Relaxed surfaces of KBa4Sr3Bi3Te3 (R3)

Miller indices refer to the conventional cell with roughly a = 14.6 Å, c = 8.9 Å. A slab's termination, or an adsorbate's site, needn't be the most stable one. Unless it was free, the lattice is the bulk crystal's, which may come from another functional.

A (02-21) slab (8 Ba, 6 Bi, 2 K, 6 Sr and 6 Te atoms), relaxed in r2SCAN+rVV10 with the first 11 atoms held:
28
Lattice="10.3121 0 0 -0.0465 10.312 0 0 0 26.0495" pbc="T T F"
Bi 4.02 7.625 11.122
Te 1.298 2.561 11.186
K 0.749 9.521 11.929
Ba 4.358 0.617 11.983
Te 7.711 10.262 12.45
Sr 7.048 6.941 12.994
Sr 8.512 3.295 13.056
Te 5.195 3.835 13.736
Bi 10.277 6.246 13.828
Sr 1.853 3.226 14.503
Ba 3.309 6.972 14.466
Sr 2.91 9.472 8.47
Te 10.1 8.985 8.634
Bi 5.467 1.098 8.656
Ba 8.728 1.883 9.168
Sr 6.971 8.396 9.406
Ba 4.606 4.182 10.221
Bi 7.803 5.135 10.191
Ba 0.696 5.991 10.452
Bi 2.616 0.025 15.34
Ba 9.541 9.457 15.271
Ba 5.97 0.666 15.612
Te 6.7 7.695 16.273
Bi 8.873 2.381 16.512
Ba 9.608 5.644 17.034
K 5.796 4.52 17.087
Te 2.507 4.682 17.472
Sr 1.439 1.741 17.891

A (02-21) slab (8 Ba, 6 Bi, 2 K, 6 Sr and 6 Te atoms), relaxed in r2SCAN+rVV10 with the first 11 atoms held:
28
Lattice="10.3121 0 0 -0.0465 10.312 0 0 0 25.9334" pbc="T T F"
Te -0.008 9.014 11.116
Bi 5.121 1.113 11.208
Ba 8.465 1.839 11.846
Sr 6.963 8.405 11.883
Bi 7.815 5.18 12.575
Ba 4.512 4.318 12.877
Ba 0.812 5.958 13.056
Te 1.298 2.561 13.721
Bi 4.02 7.625 13.658
Ba 4.358 0.617 14.518
K 0.749 9.521 14.465
Ba 6.855 0.37 8.16
Bi 9.242 2.628 8.627
Te 6.24 7.514 8.842
K 5.754 4.215 9.152
Ba 9.426 5.953 9.301
Te 2.474 5.175 10.105
Sr 1.753 2.006 10.365
Sr 3.33 8.304 10.5
Te 7.725 10.172 15.145
Sr 7.009 6.814 15.341
Sr 8.421 3.251 15.46
Te 5.223 4.104 16.357
Bi 10.159 5.914 16.713
Sr 2.068 3.191 16.845
Ba 3.128 7.146 16.972
Bi 2.281 0.057 17.578
Ba 9.523 9.094 18.009

A (01-12) slab (12 Ba, 9 Bi, 3 K, 9 Sr and 9 Te atoms), relaxed in r2SCAN+rVV10 with the first 16 atoms held:
42
Lattice="8.9171 0 0 0 14.5506 0 0 0 28.4238" pbc="T T F"
Sr 1.99 9.892 12.072
Ba 6.343 12.071 12.126
Ba 4.659 3.512 12.725
Sr 0.252 3.594 12.691
Te 2.277 6.383 13.186
Bi 6.89 0.965 13.252
Sr 4.899 8.341 14.211
Ba 0.613 13.519 14.165
Te 8.195 10.006 14.254
Bi 3.775 11.677 14.36
Te 6.739 5.437 14.772
Bi 2.201 1.909 14.921
Ba 4.922 0 15.955
K 0.487 7.275 16.022
Sr 7.953 2.616 16.298
Ba 3.388 4.795 16.351
Ba 0.171 5.052 8.029
Ba 7.592 10.636 8.57
Bi 1.127 8.294 8.842
Sr 3.219 11.049 8.805
Te 5.537 13.36 8.826
Ba 3.706 6.2 9.925
Sr 7.786 1.03 10.032
Te 2.004 2.985 9.977
Bi 6.713 4.342 10.134
Te 0.761 12.599 10.519
Bi 5.198 9.175 10.709
K 3.428 0.143 11.327
Ba 7.933 7.261 11.672
Sr 6.363 11.01 16.821
Ba 1.745 10.976 17.292
Te 8.392 13.785 17.381
Bi 3.91 8.176 17.656
Sr 2.18 1.243 18.304
Te 5.222 2.71 18.279
Ba 6.635 5.976 18.428
Bi 0.71 4.212 18.727
Te 4.143 12.816 19.023
Bi 8.153 9.211 19.22
K 6.73 0.34 20.071
Ba 1.686 7.061 20.076
Sr 5.16 9.958 20.116

A (3-1-21) slab (12 Ba, 9 Bi, 3 K, 9 Sr and 9 Te atoms), relaxed in r2SCAN+rVV10 with the first 18 atoms held:
42
Lattice="8.9171 0 0 -0.0538 14.6163 0 0 0 28.1582" pbc="T T F"
K 0.433 6.188 11.822
Sr 4.846 8.289 11.845
Ba 6.522 3.619 12.107
Sr 1.936 10.916 12.126
Te 8.141 9.08 13.311
Bi 3.882 5.406 13.383
Te 5.232 0.873 13.844
Te 0.722 13.643 13.813
Ba 1.913 2.581 13.893
Ba 6.289 11.954 14.042
Bi 3.721 9.82 14.813
Bi 8.11 4.428 15.033
Ba 1.651 7.13 15.33
Sr 6.161 7.2 15.385
K 3.387 13.474 16.029
Sr 7.854 0.959 16.052
Sr 4.944 3.586 16.333
Ba 0.559 10.906 16.313
Ba 3.425 10.779 8.122
Sr 7.771 3.698 8.362
Te 5.308 1.947 9.151
Bi 0.89 12.514 9.184
Te 6.58 6.401 9.596
Ba 7.962 9.704 9.679
Ba 3.436 4.829 9.785
Te 2.231 8.153 9.798
Bi 0.854 2.678 10.609
Sr 3.099 14.582 10.71
Bi 5.189 11.659 10.796
Ba 7.572 14.404 10.846
Te 2.272 1.659 17.487
Bi 6.816 12.778 17.534
Te 7.983 7.897 18.103
Ba 5.012 9.988 18.071
Ba 0.497 4.459 18.173
Te 3.513 6.564 18.247
Bi 6.926 2.408 19.207
Bi 2.348 11.782 19.449
Sr 0.141 14.343 19.374
Ba 4.572 14.558 19.456
Sr 1.561 8.707 19.801
K 5.985 5.558 20.22

A (4-3-11) slab (16 Ba, 12 Bi, 4 K, 12 Sr and 12 Te atoms), relaxed in r2SCAN+rVV10 with the first 23 atoms held:
56
Lattice="10.3121 0 0 5.063 16.3267 0 0 0 27.9345" pbc="T T F"
K 10.968 12.143 11.726
Bi 4.982 15.839 12.488
Te 7.618 11.887 12.595
Sr 3.263 5.841 12.701
Ba 9.575 8.74 12.802
Sr 7.002 0.525 12.879
Bi 3.973 2.517 12.928
Sr 6.916 4.448 13.099
Ba 4.218 12.543 13.078
Te 10.258 5.37 13.431
Ba 8.325 15.466 13.38
Bi 12.878 9.302 13.521
Ba 5.875 9.096 14.413
Te 11.471 13.921 14.664
K 11.014 2.359 14.982
Bi 5.028 6.054 15.744
Te 7.664 2.102 15.851
Sr 8.373 12.384 15.958
Sr 12.111 7.067 16.136
Ba 14.685 15.283 16.058
Bi 9.083 9.059 16.185
Ba 4.265 2.759 16.334
Sr 12.026 10.99 16.356
Ba 11.427 12.417 7.97
Te 1.401 0.606 8.328
K 5.755 5.545 8.484
Bi 10.047 9.568 9.156
Bi 4.229 12.249 9.354
Sr 13.802 16.009 9.415
Ba 4.392 1.975 9.542
Te 2.555 5.363 9.491
Ba 9.555 6.06 9.877
Sr 6.951 10.26 9.878
Sr 6.934 14.301 10.001
Bi 7.722 2.948 10.082
Ba 3.016 8.896 10.072
Te 10.454 15.028 10.075
Ba 11.085 2.585 11.092
Te 6.356 7.396 11.314
Ba 8.352 5.639 16.668
Bi 7.722 15.828 16.657
Te 5.049 11.941 16.757
Te 11.487 4.235 17.888
Ba 10.943 15.587 17.993
K 6.057 8.879 18.254
Te 13.043 8.87 18.901
Bi 9.914 12.384 19.063
Sr 6.823 13.768 19.093
Sr 1.716 1.389 19.244
Sr 7.997 2.759 19.401
Ba 4.266 5.564 19.406
Ba 9.751 8.808 19.619
Bi 14.355 15.683 19.652
Te 4.832 2.085 19.757
Ba 13.173 12.302 19.941
Bi 7.604 6.065 19.968

A (11-20) slab (16 Ba, 12 Bi, 4 K, 12 Sr and 12 Te atoms), relaxed in r2SCAN+rVV10 with the first 26 atoms held:
56
Lattice="8.9708 0 0 2.9903 16.8016 0 0 0 30.3506" pbc="T T F"
Sr 7.045 3.636 12.272
Sr 4.055 12.037 12.272
Bi 9.799 5.64 12.372
Bi 6.809 14.041 12.372
K 1.291 0 13.337
Ba 5.706 0 13.337
Ba 2.715 8.401 13.337
K 7.271 8.401 13.337
Te 5.2 5.763 14.229
Te 11.181 14.164 14.229
Ba 2.574 3.459 14.369
Ba 8.555 11.86 14.369
Te 8.191 2.092 15.175
Te 5.2 10.493 15.175
Ba 8.555 5.778 15.817
Ba 5.565 14.178 15.817
Bi 3.819 0.545 16.21
Bi 9.799 8.946 16.21
Sr 4.055 7.505 17.019
Sr 10.035 15.906 17.019
Ba 5.565 3.364 17.101
Ba 2.574 11.765 17.101
Te 2.21 4.747 17.882
Te 8.191 13.147 17.882
Sr 1.065 1.46 17.996
Sr 7.045 9.861 17.996
Te 8.187 14.833 8.109
Ba 5.876 1.387 8.552
Ba 2.769 10.133 8.628
Bi 6.919 4.634 8.925
Bi 3.846 13.087 9.016
Sr 6.958 12.101 9.627
Ba 5.451 15.897 9.797
Sr 0.872 3.297 9.93
Ba 8.215 7.564 9.897
Sr 10.096 14.133 10.601
Te 5.12 8.906 10.691
Te 8.222 0.612 10.802
Sr 4.242 5.598 10.784
Bi 3.793 2.214 11.264
Bi 9.669 10.529 11.281
Bi 6.799 6.339 18.809
Bi 3.832 14.742 18.85
Sr 10.013 7.944 19.374
Bi 6.854 1.55 19.555
Bi 3.845 9.821 19.654
Sr 7.043 16.396 19.735
Ba 8.781 4.064 20.526
K 4.383 3.883 20.637
Ba 6.105 12.634 20.688
K 10.391 12.41 20.764
Te 8.239 9.906 21.199
Te 2.013 1.699 21.284
Ba 5.722 7.965 21.554
Ba 11.358 16.253 21.634
Te 8.308 14.726 22.182

A (3-2-12) slab (16 Ba, 12 Bi, 4 K, 12 Sr and 12 Te atoms), relaxed in r2SCAN+rVV10 with the first 24 atoms held:
56
Lattice="10.3121 0 0 5.1096 16.2828 0 0 0 27.8495" pbc="T T F"
Sr 3.356 0.481 11.367
Ba 11.124 8.706 11.384
Bi 4.02 10.478 11.427
Ba 8.465 4.415 11.541
K 11.061 12.531 11.592
Ba 4.512 7.093 11.734
Te 10.351 1.209 11.841
Te 7.711 13.399 11.852
Sr 7.009 0.874 12.762
Te 11.61 5.694 13.091
Sr 7.048 10.421 13.419
Bi 10.277 10.026 14.431
Bi 12.971 14.316 14.44
Ba 4.358 4.103 14.463
Sr 8.512 6.982 14.633
Ba 5.968 15.207 14.649
Bi 4.066 0.696 14.693
Ba 13.621 10.917 14.806
K 11.107 2.749 14.858
Ba 9.668 13.595 14.999
Te 7.757 3.617 15.118
Te 5.195 7.71 15.107
Sr 12.165 7.375 16.028
Te 6.454 12.195 16.356
Bi 5.329 13.045 7.767
Ba 9.752 7.297 7.902
Bi 2.818 1.139 8.047
Bi 9.003 3.973 8.141
Ba 8.67 14.101 8.106
Ba 9.9 0.495 8.226
Ba 6.021 1.996 8.301
K 5.885 5.9 8.35
Sr 13.373 10.627 8.263
Te 10.127 10.797 8.553
Te 2.687 7.163 8.693
Sr 6.974 10.812 9.632
Sr 1.913 3.913 9.661
Te 11.627 15.442 9.992
Ba 4.37 13.927 11.001
Bi 7.817 7.83 11.111
Bi 5.079 3.559 11.212
Sr 7.057 0.634 16.674
Ba 9.688 10.58 17.694
Sr 13.521 13.463 17.71
Ba 5.994 5.329 17.836
Bi 2.56 4.748 17.901
Bi 0.044 0.063 18.012
Ba 3.43 1.426 18.135
K 5.895 9.248 18.058
Bi 8.95 7.224 18.2
Ba 9.543 3.555 18.396
Te 12.965 10.003 18.377
Te 10.33 14.165 18.419
Sr 7.194 14.037 18.816
Te 6.468 2.409 19.333
Sr 11.792 7.232 19.717

A (10-10) slab (12 Ba, 9 Bi, 3 K, 9 Sr and 9 Te atoms), relaxed in r2SCAN+rVV10 with the first 17 atoms held:
42
Lattice="8.9708 0 0 0 14.5506 0 0 0 28.3064" pbc="T T F"
Ba 8.555 1.032 12.006
Ba 2.574 3.764 12.1
Sr 7.045 10.957 12.16
Bi 0.828 12.642 13.249
Te 5.2 1.838 13.373
Te 8.191 8.168 13.902
Ba 2.574 9.755 13.888
Sr 7.045 4.659 14.005
Bi 3.819 6.311 14.025
Bi 0.828 2.873 14.92
Te 5.2 11.82 14.919
Ba 2.715 0 15.465
K 7.271 0 15.465
Sr 1.065 6.21 16.029
Ba 5.565 8.307 16.206
Ba 8.555 11.039 16.301
Sr 4.055 3.682 16.36
Ba 5.619 11.1 8.116
Sr 1.122 3.457 8.41
Bi 3.666 5.208 8.955
Te 8.093 9.397 9.37
Ba 5.442 2.353 9.524
Te 2.291 0.786 9.773
Bi 6.847 13.71 9.769
Sr 0.943 12.084 9.854
K 1.401 7.389 10.705
Bi 3.775 10.267 10.737
Te 8.113 4.361 10.798
Ba 5.719 7.227 10.857
Sr 4.109 13.489 11.806
Te 2.154 9.006 17.548
Bi 6.796 5.45 17.577
Ba 8.458 2.588 18.052
Sr 3.929 11.753 18.07
Te 5.431 0.531 18.277
Bi 1.119 13.803 18.477
Te 2.118 4.562 19.159
Bi 6.514 10.055 19.311
Ba 8.751 7.436 19.536
K 4.357 7.121 19.677
Sr 7.394 13.051 19.989
Ba 2.983 1.476 20.195

A (10-11) slab (8 Ba, 6 Bi, 2 K, 6 Sr and 6 Te atoms), relaxed in r2SCAN+rVV10 with the first 11 atoms held:
28
Lattice="8.9171 0 0 -2.9544 8.4135 0 0 0 29.6689" pbc="T T F"
Ba 6.343 2.877 12.331
Bi 2.201 8.075 12.543
Sr 1.99 0.966 13.379
Ba 0.613 5.153 13.367
Ba 4.922 6.944 14.397
Bi 3.775 3.659 14.461
Te -0.722 2.16 15.208
Sr 4.899 0.698 16.007
Te -0.677 6.904 16.104
Ba 1.705 4.19 17.148
Sr 6.214 4.244 17.077
Te 1.72 6.491 8.139
Te 5.538 2.66 8.973
Sr -0.801 4.691 8.984
Ba 4.362 8.276 9.573
Sr 3.268 0.358 9.794
K 3.378 4.753 10.543
Te 0.729 2.495 10.827
Bi -2.079 6.522 11.519
K 0.408 0.709 18.031
Te 3.673 6.917 18.134
Bi 3.918 2.315 19.143
Ba 0.228 7.177 19.579
Bi -0.709 3.867 19.783
Sr 5.287 5.246 20.58
Ba 6.682 0.966 20.731
Ba 1.706 2.621 21.776
Bi -2.305 7.922 21.848

A (21-31) slab (12 Ba, 9 Bi, 3 K, 9 Sr and 9 Te atoms), relaxed in r2SCAN+rVV10 with the first 18 atoms held:
42
Lattice="8.9171 0 0 0.0538 14.6163 0 0 0 28.1794" pbc="T T F"
Ba 6.575 9.97 11.866
Ba 1.967 12.036 11.862
Ba 3.388 7.48 12.107
Sr 7.854 0.102 12.173
Te 5.286 12.855 13.361
Bi 0.821 9.222 13.56
Bi 6.89 2.885 13.886
Bi 2.201 4.802 13.898
K 3.441 1.142 13.998
Sr 7.953 6.349 13.97
Te 5.24 8.298 14.957
Te 0.83 13.76 14.971
Sr 3.26 11.037 15.534
Ba 7.667 11.026 15.622
Ba 0.613 2.683 16.073
Ba 4.922 4.749 16.069
Ba 6.343 0.194 16.313
Sr 1.945 7.432 16.38
Ba 0.476 0.046 8.157
Sr 4.856 7.41 8.462
Bi 6.846 1.761 9.335
Te 2.428 5.593 9.26
K 0.631 8.669 9.279
Bi 3.887 10.264 9.587
Sr 5.148 13.514 9.726
Bi 8.177 12.061 9.775
Te 2.275 0.851 10.847
Te 6.817 6.52 10.857
Sr 0.209 3.783 10.982
Ba 4.632 3.579 11.113
Te 8.36 5.466 17.733
Bi 3.812 2.008 17.907
Sr 2.18 13.784 18.095
K 6.751 8.364 18.223
Bi 5.12 11.945 18.176
Bi 0.828 10.491 18.346
Te 8.45 1.133 19.322
Te 4.069 6.36 19.285
Sr 6.227 3.603 19.398
Ba 1.757 3.914 19.744
Ba 3.452 9.663 20.103
Ba 7.665 12.507 20.177

A (13-41) slab (16 Ba, 12 Bi, 4 K, 12 Sr and 12 Te atoms), relaxed in r2SCAN+rVV10 with the first 25 atoms held:
56
Lattice="10.3121 0 0 5.063 16.3267 0 0 0 28.359" pbc="T T F"
Te 10.258 15.904 11.972
K 11.061 5.543 12.053
Bi 7.768 11.805 12.146
Sr 7.048 2.759 12.249
Ba 4.466 10.892 12.161
Te 11.564 8.958 12.407
Ba 4.311 6.862 12.549
Sr 6.916 15.084 12.508
Bi 10.277 1.836 12.821
Te 7.711 6.081 12.782
Ba 11.078 12.392 12.848
Ba 3.309 2.323 13.656
Bi 14.285 13.783 13.946
Sr 8.466 9.064 14.413
Te 5.149 9.362 15.229
K 11.014 15.327 15.31
Ba 9.668 4.349 15.417
Bi 2.659 5.262 15.402
Sr 7.002 12.543 15.505
Te 6.454 2.416 15.663
Ba 9.514 0.32 15.806
Sr 12.119 8.541 15.765
Te 7.664 15.865 16.039
Ba 5.968 5.849 16.105
Bi 10.231 11.62 16.077
Sr 3.119 5.951 8.226
K 5.452 12.132 8.351
Te 10.319 6.555 8.674
Bi 7.735 2.075 8.934
Ba 4.59 1.132 9.015
Bi 5.043 8.389 9.234
Te 6.603 15.456 9.158
Sr 7.106 5.27 9.333
Sr 12.15 9.429 9.266
Ba 9.313 13.414 9.527
Ba 10.96 2.483 9.55
Te 12.636 12.591 9.614
Ba 8.302 8.855 10.426
Bi 3.926 3.998 10.604
Sr 13.593 15.579 10.962
Ba 13.649 12.056 17.216
Bi 9.083 7.231 17.25
Sr 3.275 2.447 17.67
Bi 12.993 15.082 18.496
Te 10.269 2.91 18.598
Sr 2.058 5.954 18.676
Ba 9.644 14.306 18.654
K 5.672 8.797 18.829
Te 6.682 12.262 18.835
Ba 9.521 10.122 18.931
Sr 6.845 1.773 19.018
Te 12.711 9.144 19.02
Bi 5.176 4.862 19.395
Ba 5.864 15.663 19.627
Ba 8.367 5.399 19.994
Bi 3.94 0.78 20.393
